Relaxed structures from a DFT study of an O vacancy in amorphous InGaZnO4 of low density (5.24 g/cm³)

They can include metastable forms and reference structures, such as a clean host or a free molecule. Learned potentials proposed many of the starting structures, and made any amorphous part.

A periodic cell (Ga24In24O95Zn24, charge +2), relaxed in r2SCAN:
167
Lattice="13.4954 0 0 0 13.4954 0 0 0 13.4954" pbc="T T T"
O 7.427 8.719 0.183
O 9.903 9.682 0.224
O 4.711 11.233 0.186
O 4.507 0.927 0.278
Ga 5.849 7.945 0.37
O 2.051 12.588 0.465
In 9.03 0.074 0.58
O 2.484 6.367 0.618
O 1.874 9.67 0.56
O 7.171 0.961 0.671
Ga 0.706 5.886 0.681
O 5.874 6.126 0.741
O 13.209 0.261 0.771
O 10.564 1.652 0.752
O 12.769 10.495 0.795
O 7.788 11.779 1.035
In 5.811 12.706 1.106
Zn 8.911 8.258 1.238
Ga 11.032 10.635 1.238
Zn 3.083 11.025 1.21
Zn 2.007 3.084 1.386
O 13.15 7.177 1.401
O 10.559 12.402 1.351
Zn 7.279 2.912 1.523
Zn 0.313 9.016 1.538
O 4.465 8.217 1.564
O 3.791 3.765 1.723
O 0.689 4.41 1.742
In 4.08 5.839 1.847
Zn 1.27 13.473 2.053
Ga 10.552 2.825 2.227
In 11.869 0.071 2.383
O 10.162 7.413 2.361
Zn 11.685 6.339 2.472
In 4.458 1.995 2.557
O 2.227 1.53 2.701
O 8.783 2.806 2.683
Ga 7.945 11.07 2.784
O 5.125 0.096 2.873
O 11.394 4.365 2.91
O 6.103 10.977 2.947
Zn 4.923 9.376 2.996
O 8.471 9.36 3.06
O 11.227 10.216 3.085
O 6.261 3.011 3.197
O 3.424 10.891 3.204
O 13.432 12.507 3.252
O 11.448 1.715 3.441
Zn 0.002 4.75 3.452
O 0.488 9.539 3.525
Ga 10.128 8.786 3.58
O 4.537 5.907 3.811
O 8.846 12.311 3.772
Ga 12.809 10.888 3.866
O 12.816 6.456 4.235
In 4.866 12.063 4.194
O 2.534 7.979 4.312
Ga 7.967 2.616 4.376
Zn 0.684 7.751 4.421
Zn 2.274 9.915 4.391
In 1.924 2.211 4.686
O 0.276 3.394 4.733
In 5.32 4.282 4.736
O 4.031 2.538 4.794
In 11.585 3.24 4.907
O 5.311 8.882 4.883
O 7.148 1.04 5.234
Ga 8.051 12.933 5.242
O 10.494 8.211 5.255
O 9.576 2.731 5.398
In 4.071 7.216 5.413
O 7.143 3.827 5.586
O 12.398 11.148 5.655
Zn 5.202 1.319 5.832
O 6.841 11.507 5.787
O 1.715 0.722 6.031
Ga 6.513 9.617 6.026
O 4.443 12.973 5.997
In 11.935 6.875 6.171
O 2.167 10.648 6.241
Zn 10.722 11.765 6.18
O 4.941 5.586 6.425
O 11.76 4.831 6.453
O 9.463 13.168 6.503
O 0.119 8.186 6.555
Zn 10.095 1.565 6.817
O 11.985 2.044 6.783
O 7.803 8.526 6.788
Ga 9.641 8.745 6.787
Zn 2.53 12.605 6.753
In 0.196 10.556 7.23
O 3.102 7.771 7.274
O 9.861 10.469 7.325
In 7.382 3.058 7.441
In 0.309 1.066 7.473
In 5.637 12.037 7.538
Ga 12.539 3.701 7.636
O 5.484 9.937 7.573
O 5.583 1.96 7.655
O 0.796 3.191 7.736
Ga 1.357 7.66 7.838
O 10.781 7.684 7.79
In 3.421 9.781 7.813
O 0.898 12.512 7.977
Ga 5.162 5.492 8.217
O 8.806 1.842 8.335
O 3.672 11.916 8.4
Zn 8.72 13.297 8.375
Zn 7.197 7.799 8.45
Zn 1.843 4.442 8.681
O 6.778 4.599 8.751
O 0.847 6.214 8.834
O 1.497 9.352 8.805
O 12.383 10.944 8.815
O 6.877 12.976 8.833
O 3.765 4.608 8.977
O 5.537 7.126 9.04
Ga 10.595 10.662 9.045
O 12.875 0.841 9.312
O 11.847 3.665 9.336
O 8.66 6.902 9.38
In 5.489 1.237 9.545
O 9.963 12.349 9.506
Ga 10.355 7.69 9.613
In 0.015 12.448 9.959
Ga 7.843 5.402 10.089
O 10.058 9.371 10.173
Ga 3.41 12.21 10.226
Ga 11.979 2.078 10.26
Zn 8.77 2.259 10.348
Zn 10.786 4.899 10.327
O 9.093 4.151 10.534
O 11.605 6.591 10.476
O 1.846 3.991 10.634
Ga 1.684 9.64 10.686
O 3.41 10.404 10.743
Ga 3.698 4.046 10.756
In 0.22 6.507 10.81
Zn 7.012 12.634 10.843
O 4.882 13.149 10.823
O 7.178 1.234 10.902
O 10.395 1.389 10.92
Zn 5.24 6.987 10.918
O 2.028 13.249 10.87
O 4.54 2.433 11.029
Ga 10.439 13.036 11.141
O 0.536 10.897 11.285
O 6.797 10.851 11.428
O 6.964 6.093 11.518
O 1.582 7.975 11.461
O 12.722 2.613 11.849
O 4.436 5.325 11.816
O 12.186 12.914 11.765
Ga 0.81 3.495 12.045
Zn 5.021 10.355 11.989
O 9.002 12.575 12.183
O 4.803 8.316 12.29
In 5.962 1.783 12.546
O 0.244 5.261 12.472
In 2.813 0.606 12.618
Ga 6.051 5.085 12.751
In 8.273 10.52 12.796
Zn 12.121 1.262 13.056
O 1.84 2.399 13.081
In 0.189 11.879 13.121
In 2.901 8.153 13.226
O 6.756 3.527 13.285

A periodic cell (Ga24In24O95Zn24, charge +2), relaxed in HSE06:
167
Lattice="13.4954 0 0 0 13.4954 0 0 0 13.4954" pbc="T T T"
O 4.549 0.885 0.166
O 7.433 8.728 0.152
O 9.905 9.73 0.223
O 4.776 11.225 0.261
Ga 5.856 7.963 0.389
O 2.057 12.58 0.452
In 9.077 0.102 0.607
O 2.509 6.391 0.649
O 1.89 9.671 0.572
O 7.206 0.968 0.65
O 10.588 1.661 0.746
Ga 0.737 5.883 0.663
O 5.862 6.139 0.743
O 13.221 0.261 0.765
O 12.759 10.533 0.781
In 5.844 12.76 1.089
Zn 8.944 8.242 1.168
Zn 3.108 11.02 1.217
O 7.822 11.833 1.182
O 13.151 7.171 1.33
Ga 11.028 10.666 1.256
Zn 2.022 3.086 1.379
Zn 7.285 2.927 1.521
Zn 0.296 9.021 1.508
O 10.517 12.414 1.541
O 4.512 8.245 1.606
O 3.81 3.763 1.709
O 0.712 4.422 1.734
In 4.097 5.839 1.861
Zn 1.304 13.466 2.045
Ga 10.558 2.81 2.232
O 10.159 7.347 2.301
In 11.939 0.082 2.397
Zn 11.706 6.315 2.419
In 4.463 2.039 2.614
O 2.237 1.54 2.714
O 8.788 2.76 2.675
O 5.065 0.111 2.816
O 11.404 4.337 2.9
Ga 8.013 11.031 2.889
O 8.496 9.299 2.985
Zn 4.995 9.397 3.041
O 11.254 10.127 3.06
O 6.185 10.999 3.118
O 6.268 3.04 3.2
O 3.466 10.898 3.221
O 13.471 12.478 3.232
O 11.441 1.694 3.448
Zn 0.008 4.738 3.447
Ga 10.13 8.703 3.532
O 0.498 9.521 3.498
O 4.493 5.871 3.829
Ga 12.818 10.861 3.836
O 12.815 6.451 4.2
O 9.015 11.955 4.167
In 4.852 12.122 4.184
O 2.529 7.975 4.334
Ga 7.974 2.585 4.368
Zn 2.277 9.907 4.355
Zn 0.675 7.759 4.459
In 1.93 2.22 4.687
O 0.275 3.373 4.714
O 4.037 2.562 4.8
In 5.344 4.299 4.76
In 11.586 3.223 4.904
O 5.328 8.839 4.918
O 7.118 0.968 5.09
O 10.432 8.139 5.221
O 9.576 2.712 5.384
In 4.059 7.209 5.419
Ga 8.003 12.892 5.357
O 7.141 3.771 5.593
O 12.311 11.161 5.578
Zn 5.218 1.334 5.844
Zn 10.448 11.634 5.758
O 6.797 11.503 5.889
O 4.427 12.996 5.992
O 1.712 0.774 6.054
In 11.902 6.847 6.124
Ga 6.471 9.615 6.087
O 2.08 10.668 6.212
O 11.746 4.817 6.425
O 4.983 5.616 6.427
O 0.079 8.13 6.539
O 9.42 13.182 6.552
Zn 2.49 12.625 6.736
Zn 10.089 1.535 6.801
O 11.975 2.052 6.785
O 7.781 8.546 6.838
Ga 9.622 8.714 6.765
O 9.905 10.449 7.216
In 0.103 10.659 7.163
O 3.051 7.767 7.254
In 0.296 1.11 7.48
In 7.415 3.115 7.472
O 5.638 1.987 7.64
Ga 12.498 3.708 7.641
O 5.391 9.944 7.586
In 5.56 12.03 7.567
O 0.759 3.23 7.747
O 10.747 7.624 7.748
In 3.336 9.782 7.748
Ga 1.311 7.673 7.844
O 0.845 12.554 7.948
Ga 5.17 5.526 8.222
O 8.806 1.875 8.344
O 3.595 11.904 8.377
Zn 8.717 13.306 8.398
Zn 7.229 7.788 8.501
Zn 1.824 4.465 8.706
O 6.794 4.636 8.759
O 1.488 9.357 8.806
O 12.393 10.94 8.816
O 6.853 12.976 8.792
O 0.848 6.246 8.893
Ga 10.591 10.695 8.94
O 3.768 4.64 8.959
O 5.546 7.141 9.061
O 12.895 0.864 9.325
O 11.796 3.659 9.333
O 8.682 6.882 9.415
In 5.529 1.266 9.517
O 9.94 12.335 9.53
Ga 10.368 7.696 9.577
In 0.002 12.457 9.941
O 10.057 9.386 10.048
Ga 7.851 5.401 10.127
Ga 3.377 12.222 10.202
Ga 11.978 2.082 10.266
Zn 8.797 2.252 10.359
Zn 10.785 4.904 10.361
O 11.598 6.61 10.489
O 1.902 3.878 10.61
O 9.088 4.15 10.586
Ga 3.735 4.05 10.724
Ga 1.69 9.661 10.676
O 4.869 13.161 10.714
In 0.19 6.581 10.837
O 3.399 10.447 10.79
Zn 6.907 12.612 10.777
O 7.199 1.197 10.893
O 10.412 1.366 10.931
Zn 5.236 7.001 10.937
O 2.025 13.27 10.872
O 4.656 2.489 10.979
Ga 10.454 13.01 11.154
O 0.55 10.927 11.268
O 6.954 6.096 11.536
O 1.563 8.016 11.488
O 6.791 10.9 11.513
O 12.73 2.642 11.843
O 4.431 5.329 11.811
O 12.21 12.92 11.758
Ga 0.842 3.485 12.02
Zn 5.004 10.37 12.029
O 4.79 8.327 12.318
O 9.107 12.547 12.291
O 0.327 5.269 12.434
In 6.005 1.799 12.518
In 2.8 0.598 12.621
Ga 6.033 5.094 12.759
In 8.25 10.585 12.887
Zn 12.146 1.282 13.049
O 1.834 2.381 13.085
In 0.197 11.885 13.101
In 2.901 8.159 13.239
O 6.747 3.54 13.29

A periodic cell (Ga24In24O95Zn24), relaxed in r2SCAN:
167
Lattice="13.4954 0 0 0 13.4954 0 0 0 13.4954" pbc="T T T"
Zn 11.769 1.712 0.078
O 9.57 9.567 0.148
O 9.794 1.548 0.197
O 4.64 11.126 0.181
O 4.497 0.918 0.336
In 8.908 13.179 0.332
O 12.62 10.199 0.456
O 1.892 12.512 0.454
O 12.945 0.172 0.619
Ga 6.224 7.723 0.619
Ga 0.725 5.932 0.688
O 2.506 6.292 0.707
O 1.988 9.524 0.672
Zn 8.502 2.796 0.811
O 6.009 5.853 0.845
O 0.645 4.091 0.939
O 10.589 12.191 1.021
Ga 10.923 10.399 1.08
Zn 2.147 2.85 1.197
In 5.786 12.515 1.171
Zn 8.454 8.338 1.287
Zn 2.997 11.044 1.252
Zn 0.325 9.071 1.466
O 4.62 7.96 1.638
O 3.755 3.65 1.677
O 13.342 7.089 1.814
Zn 1.016 0.012 1.908
In 4.17 5.672 1.852
O 7.798 12.461 1.925
O 11.888 2.065 2.105
O 10.111 7.561 2.208
In 11.607 13.438 2.329
Zn 13.117 3.503 2.409
In 4.482 1.907 2.508
Zn 11.521 6.385 2.543
O 8.815 3.194 2.64
O 2.062 1.452 2.67
O 11.477 4.509 2.908
O 11.164 10.187 2.945
O 6.01 10.829 2.876
O 5.045 13.491 2.893
Zn 4.82 9.252 3.024
O 6.031 3.152 3.145
O 8.379 9.382 3.052
Ga 10.493 2.696 3.223
Ga 7.834 11.114 3.19
O 13.25 12.493 3.172
O 3.35 10.755 3.267
O 0.399 9.523 3.438
O 10.107 0.788 3.468
Ga 10.043 8.81 3.544
Zn 0.513 7.46 3.783
Ga 12.711 10.85 3.813
O 4.216 5.737 3.877
Ga 7.608 2.865 3.99
O 0.365 3.58 4.231
In 4.821 11.957 4.239
O 2.219 7.827 4.396
Zn 2.141 9.765 4.44
O 12.44 6.593 4.468
O 8.938 11.816 4.505
In 1.821 2.248 4.606
Ga 8.951 0.146 4.729
O 3.881 2.55 4.742
In 5.183 4.236 4.83
O 5.041 8.6 4.905
In 12.111 4.479 4.968
O 7.687 1.39 5.087
O 10.541 3.092 5.051
O 10.348 8.403 5.283
O 7.21 4.048 5.419
In 3.756 7.017 5.466
O 6.359 11.141 5.585
O 12.258 11.063 5.581
Zn 10.43 11.626 5.853
Ga 6.24 9.358 6.01
O 4.359 12.957 6.031
O 2.089 1.045 6.29
Zn 4.232 1.395 6.258
O 2.142 10.63 6.272
O 9.926 0.002 6.358
In 11.932 7.332 6.363
O 4.726 5.441 6.54
Zn 10.496 1.894 6.6
O 7.615 8.375 6.764
Ga 9.368 8.833 6.77
Zn 2.548 12.558 6.828
O 12.076 5.273 6.902
O 0.029 8.491 6.94
O 12.286 2.265 7.14
In 0.125 10.656 7.145
In 7.338 2.988 7.159
O 3.015 7.755 7.321
O 9.678 10.55 7.311
In 5.742 11.943 7.421
O 5.449 2.088 7.575
In 0.587 1.33 7.732
O 1.049 3.474 7.798
O 10.552 7.886 7.846
O 5.545 9.707 7.773
Ga 12.757 3.908 7.9
In 3.447 9.745 7.867
O 0.869 12.636 7.889
Zn 8.825 0.01 8.017
O 8.96 2.063 8.013
Ga 1.327 7.8 8.037
Ga 5.144 5.351 8.314
O 3.794 11.826 8.4
O 6.981 13.136 8.459
O 6.849 4.564 8.614
Zn 6.843 8.054 8.553
O 12.427 10.941 8.818
Ga 10.621 10.848 8.876
Zn 1.886 4.637 9.029
O 0.842 6.353 9.029
O 1.664 9.422 9.001
O 3.805 4.522 9.234
O 5.458 6.953 9.227
O 9.986 12.52 9.249
In 5.7 1.192 9.42
O 8.424 7.195 9.535
Ga 10.178 7.805 9.641
O 13.419 1.064 9.682
O 12.246 3.854 9.664
In 0.19 12.441 9.939
Ga 7.849 5.448 9.959
Zn 8.906 2.412 10.055
O 10.033 9.59 10.176
O 9.25 4.317 10.27
Ga 3.711 12.086 10.253
Zn 10.948 5.041 10.364
Ga 12.219 2.169 10.481
O 11.513 6.853 10.506
O 10.521 1.479 10.636
O 7.304 1.52 10.693
O 5.223 13.031 10.685
O 2.31 13.129 10.784
In 0.165 6.786 10.927
Ga 1.905 9.675 10.865
O 3.666 10.321 10.854
Ga 10.507 13.158 10.891
O 4.468 2.178 11
Ga 3.668 3.841 10.975
O 1.823 4.108 10.981
Zn 5.289 6.716 11.12
Zn 7.064 12.521 11.218
O 6.955 10.546 11.348
O 0.704 10.93 11.33
O 12.164 12.662 11.445
O 7.061 5.822 11.569
O 1.732 8.014 11.628
In 8.898 10.199 11.826
O 9.146 12.321 11.854
O 4.564 5.022 12.043
Zn 5.241 10.113 12.134
O 12.553 2.778 12.188
In 5.956 1.61 12.422
Ga 0.688 3.63 12.388
O 0.009 5.552 12.51
O 5.069 8.11 12.482
In 2.826 0.461 12.618
Ga 6.235 4.811 12.867
O 1.786 2.187 12.952
In 13.416 11.896 13.041
O 6.941 13.373 13.053
O 6.954 3.2 13.314
In 3.148 8.073 13.397

A periodic cell (Ga24In24O95Zn24), relaxed in HSE06:
167
Lattice="13.4954 0 0 0 13.4954 0 0 0 13.4954" pbc="T T T"
Zn 11.764 1.722 0.072
O 9.608 9.544 0.121
O 9.786 1.544 0.203
O 4.658 11.143 0.197
O 4.509 0.92 0.309
In 8.911 13.181 0.321
O 12.624 10.223 0.448
O 1.878 12.511 0.46
O 12.923 0.16 0.61
Ga 6.219 7.707 0.623
Ga 0.742 5.918 0.685
O 2.521 6.284 0.727
O 2.01 9.513 0.692
Zn 8.508 2.812 0.814
O 5.989 5.838 0.845
O 0.652 4.085 0.942
Ga 10.927 10.399 1.074
O 10.56 12.181 1.054
Zn 2.155 2.842 1.207
In 5.788 12.543 1.159
Zn 8.479 8.313 1.264
Zn 3.006 11.047 1.252
Zn 0.326 9.085 1.453
O 3.758 3.641 1.701
O 4.63 7.955 1.652
O 13.357 7.084 1.797
Zn 0.997 0.004 1.915
In 4.175 5.66 1.871
O 7.789 12.462 1.893
O 11.884 2.066 2.097
O 10.101 7.525 2.221
In 11.597 13.445 2.317
Zn 13.127 3.49 2.418
In 4.501 1.923 2.529
Zn 11.538 6.378 2.53
O 8.82 3.2 2.647
O 2.04 1.45 2.683
O 5.035 0.008 2.877
O 11.494 4.506 2.909
O 11.176 10.147 2.929
O 6.022 10.846 2.89
Zn 4.846 9.259 3.034
O 8.399 9.394 3.013
Ga 10.499 2.701 3.223
O 6.03 3.172 3.165
Ga 7.845 11.118 3.158
O 13.218 12.492 3.166
O 3.37 10.765 3.284
O 0.402 9.534 3.429
O 10.125 0.795 3.472
Ga 10.036 8.789 3.536
Zn 0.516 7.47 3.77
Ga 12.7 10.845 3.801
O 4.202 5.727 3.888
Ga 7.61 2.877 3.996
O 0.372 3.568 4.243
In 4.835 11.976 4.231
O 2.215 7.831 4.411
Zn 2.144 9.771 4.431
O 12.452 6.596 4.475
O 8.929 11.824 4.482
In 1.831 2.247 4.607
Ga 8.95 0.15 4.708
O 3.882 2.56 4.754
In 5.181 4.245 4.844
O 5.06 8.576 4.908
O 7.682 1.381 5.044
O 10.568 3.101 5.044
In 12.128 4.485 4.957
O 10.334 8.379 5.277
O 7.2 4.04 5.436
In 3.753 7.024 5.463
O 6.328 11.143 5.597
O 12.249 11.063 5.565
Zn 10.414 11.63 5.844
Ga 6.221 9.365 6.024
O 4.339 12.961 6.02
O 9.912 0.006 6.342
O 2.071 1.06 6.293
Zn 4.238 1.4 6.268
O 2.106 10.632 6.278
In 11.93 7.323 6.362
O 4.731 5.46 6.54
Zn 10.495 1.894 6.585
O 7.606 8.405 6.786
Ga 9.369 8.815 6.766
Zn 2.527 12.562 6.82
O 12.091 5.266 6.885
O 13.492 8.493 6.983
In 0.098 10.664 7.129
O 12.28 2.25 7.154
In 7.327 3.025 7.19
O 2.989 7.768 7.304
O 9.707 10.526 7.299
In 5.704 11.943 7.415
O 5.459 2.099 7.586
In 0.579 1.334 7.734
O 1.029 3.471 7.819
O 10.538 7.851 7.839
O 5.502 9.721 7.764
Ga 12.741 3.896 7.896
In 3.417 9.752 7.851
O 0.846 12.643 7.883
Zn 8.811 0.015 7.999
O 8.945 2.077 8
Ga 1.319 7.806 8.053
Ga 5.137 5.371 8.316
O 3.771 11.824 8.396
O 6.96 13.143 8.398
O 6.85 4.597 8.62
Zn 6.855 8.043 8.565
O 12.421 10.952 8.805
Ga 10.617 10.849 8.871
Zn 1.871 4.635 9.049
O 1.683 9.409 9.023
O 0.851 6.373 9.069
O 3.8 4.537 9.223
O 5.458 6.962 9.235
O 9.961 12.509 9.245
In 5.73 1.179 9.409
O 8.435 7.196 9.552
Ga 10.188 7.804 9.638
O 13.421 1.057 9.679
O 12.219 3.84 9.653
In 0.182 12.442 9.925
Ga 7.854 5.456 9.977
Zn 8.923 2.419 10.052
O 10.037 9.588 10.168
O 9.25 4.327 10.288
Ga 3.713 12.092 10.25
Zn 10.958 5.039 10.391
Ga 12.224 2.162 10.476
O 11.516 6.86 10.52
O 10.53 1.467 10.633
O 5.247 13.012 10.642
O 7.311 1.537 10.679
O 2.333 13.139 10.806
Ga 3.69 3.825 10.949
In 0.159 6.817 10.949
Ga 1.912 9.687 10.879
O 3.662 10.342 10.881
Ga 10.502 13.148 10.877
O 4.51 2.18 10.971
O 1.847 4.059 10.982
Zn 5.285 6.712 11.129
O 0.715 10.958 11.321
Zn 7.044 12.483 11.254
O 6.975 10.519 11.386
O 12.159 12.651 11.425
O 7.062 5.828 11.581
O 1.702 8.043 11.662
In 8.92 10.193 11.824
O 9.162 12.305 11.863
O 4.578 5.002 12.023
O 12.568 2.775 12.178
Zn 5.237 10.105 12.151
In 5.969 1.618 12.402
Ga 0.708 3.61 12.387
O 0.051 5.546 12.499
O 5.045 8.104 12.495
In 2.822 0.45 12.64
Ga 6.234 4.807 12.866
O 1.786 2.167 12.972
In 13.411 11.908 13.023
O 6.948 13.389 13.043
O 6.956 3.2 13.307
In 3.15 8.061 13.427

A periodic cell (Ga24In24O95Zn24), relaxed in r2SCAN:
167
Lattice="13.4954 0 0 0 13.4954 0 0 0 13.4954" pbc="T T T"
O 9.975 9.523 0.031
O 9.825 1.591 0.218
Zn 11.775 1.58 0.217
O 4.715 11.098 0.178
O 2.078 12.678 0.236
O 4.579 1.015 0.315
Ga 5.996 7.845 0.307
In 9.028 13.183 0.396
O 12.793 10.35 0.55
O 13.061 0.134 0.735
Ga 0.718 5.979 0.71
O 2.512 6.338 0.703
O 2.002 9.648 0.735
O 6.118 6.049 0.781
Zn 8.568 2.852 0.857
O 0.706 4.127 0.986
Zn 2.422 3.239 1.079
Ga 11.064 10.511 1.07
O 10.735 12.294 1.119
In 5.877 12.484 1.15
Zn 1.31 0.712 1.23
Zn 8.898 8.297 1.164
Zn 3.035 11.202 1.196
O 4.113 3.798 1.444
O 4.613 8.072 1.551
Zn 0.367 9.16 1.591
In 4.262 5.836 1.824
O 13.365 7.141 1.844
O 7.879 12.28 1.839
O 12.022 1.912 2.25
O 10.092 7.324 2.313
In 4.568 1.945 2.403
Zn 13.19 3.427 2.439
O 2.275 1.718 2.561
Zn 11.623 6.298 2.578
In 11.917 13.234 2.628
O 8.879 3.13 2.697
O 5.141 0.022 2.838
O 11.553 4.417 2.917
O 11.161 9.988 2.892
O 6.039 10.814 2.898
O 8.381 9.246 2.96
Zn 4.774 9.312 3.009
O 6.093 3.155 3.148
Ga 7.885 10.987 3.148
O 3.364 10.848 3.243
Ga 10.543 2.537 3.257
O 10.145 0.668 3.454
O 0.344 9.661 3.529
Ga 10.02 8.681 3.555
O 4.215 5.737 3.842
Ga 12.535 10.949 3.809
Zn 0.472 7.554 3.875
Ga 7.644 2.795 4.024
In 4.881 12.014 4.216
O 0.416 3.564 4.27
O 2.242 7.91 4.291
Zn 2.125 9.868 4.401
O 12.465 6.554 4.507
O 8.932 11.71 4.501
In 1.912 2.271 4.576
Ga 8.963 0.053 4.697
O 3.951 2.56 4.766
In 5.227 4.251 4.804
O 5.013 8.593 4.868
In 12.125 4.405 4.992
O 7.674 1.28 5.051
O 10.557 3.013 5.064
O 10.297 8.338 5.314
In 3.708 7.024 5.419
O 7.22 3.973 5.458
O 12.183 10.993 5.627
O 6.347 11.132 5.6
Zn 10.37 11.559 5.922
Ga 6.21 9.343 5.982
O 4.347 12.953 6.019
O 2.072 1.039 6.262
Zn 4.243 1.382 6.27
O 2.093 10.627 6.27
In 11.871 7.273 6.394
O 9.87 13.435 6.38
O 4.668 5.427 6.503
Zn 10.464 1.822 6.609
O 7.565 8.341 6.738
Ga 9.321 8.793 6.8
Zn 2.512 12.549 6.805
O 12.033 5.215 6.927
O 13.477 8.43 6.949
O 12.25 2.235 7.151
In 7.292 2.954 7.221
In 0.064 10.608 7.166
O 2.945 7.714 7.28
O 9.598 10.504 7.379
In 5.721 11.915 7.423
O 5.406 2.055 7.646
In 0.565 1.317 7.718
O 5.491 9.669 7.746
In 3.395 9.715 7.808
O 0.995 3.457 7.868
O 10.512 7.859 7.884
O 0.807 12.621 7.855
O 8.927 2.014 8.031
Ga 12.692 3.856 7.958
Ga 1.279 7.742 8.045
Zn 8.794 13.452 8.055
Ga 5.063 5.337 8.281
O 3.766 11.803 8.358
Zn 6.768 8.054 8.529
O 6.936 13.097 8.509
O 6.765 4.554 8.603
O 12.35 10.914 8.846
O 1.617 9.392 8.957
Ga 10.53 10.794 8.965
Zn 1.811 4.597 9.127
O 0.809 6.336 9.109
O 5.355 6.952 9.162
O 3.753 4.523 9.279
O 9.953 12.496 9.311
In 5.651 1.119 9.465
O 8.345 7.175 9.479
O 13.364 1.072 9.666
O 12.187 3.808 9.733
Ga 10.084 7.811 9.672
Ga 7.784 5.442 9.92
In 0.101 12.464 9.906
Zn 8.906 2.377 10.057
O 9.172 4.299 10.242
Ga 3.637 12.085 10.194
Zn 10.87 5.016 10.346
O 9.899 9.557 10.253
O 11.414 6.827 10.534
Ga 12.172 2.11 10.563
O 2.286 13.221 10.638
O 10.47 1.425 10.693
O 7.253 1.561 10.694
Ga 1.833 9.682 10.801
O 3.584 10.336 10.816
O 5.133 13.02 10.772
Ga 3.665 3.843 11.015
Zn 5.179 6.678 11.037
In 0.027 6.809 10.965
Ga 10.471 13.086 10.976
O 4.399 2.141 11.116
O 1.814 3.993 11.072
O 6.884 10.601 11.228
O 0.698 10.983 11.272
Zn 7.077 12.53 11.29
O 6.978 5.864 11.504
O 12.183 12.745 11.516
O 1.575 8.07 11.646
In 8.688 10.021 12.009
Zn 5.188 10.189 12.026
O 9.143 12.222 11.956
O 4.551 5.026 12.081
In 3.065 0.633 12.346
O 12.559 2.671 12.284
O 4.831 8.141 12.31
In 6.078 1.699 12.482
Ga 0.644 3.588 12.467
O -0.001 5.54 12.542
Ga 6.253 4.882 12.875
In 0.079 11.958 13.028
O 1.762 2.106 13.136
O 7.027 13.445 13.092
O 7.056 3.318 13.32
In 2.992 8.156 13.352
O 7.533 8.628 13.396
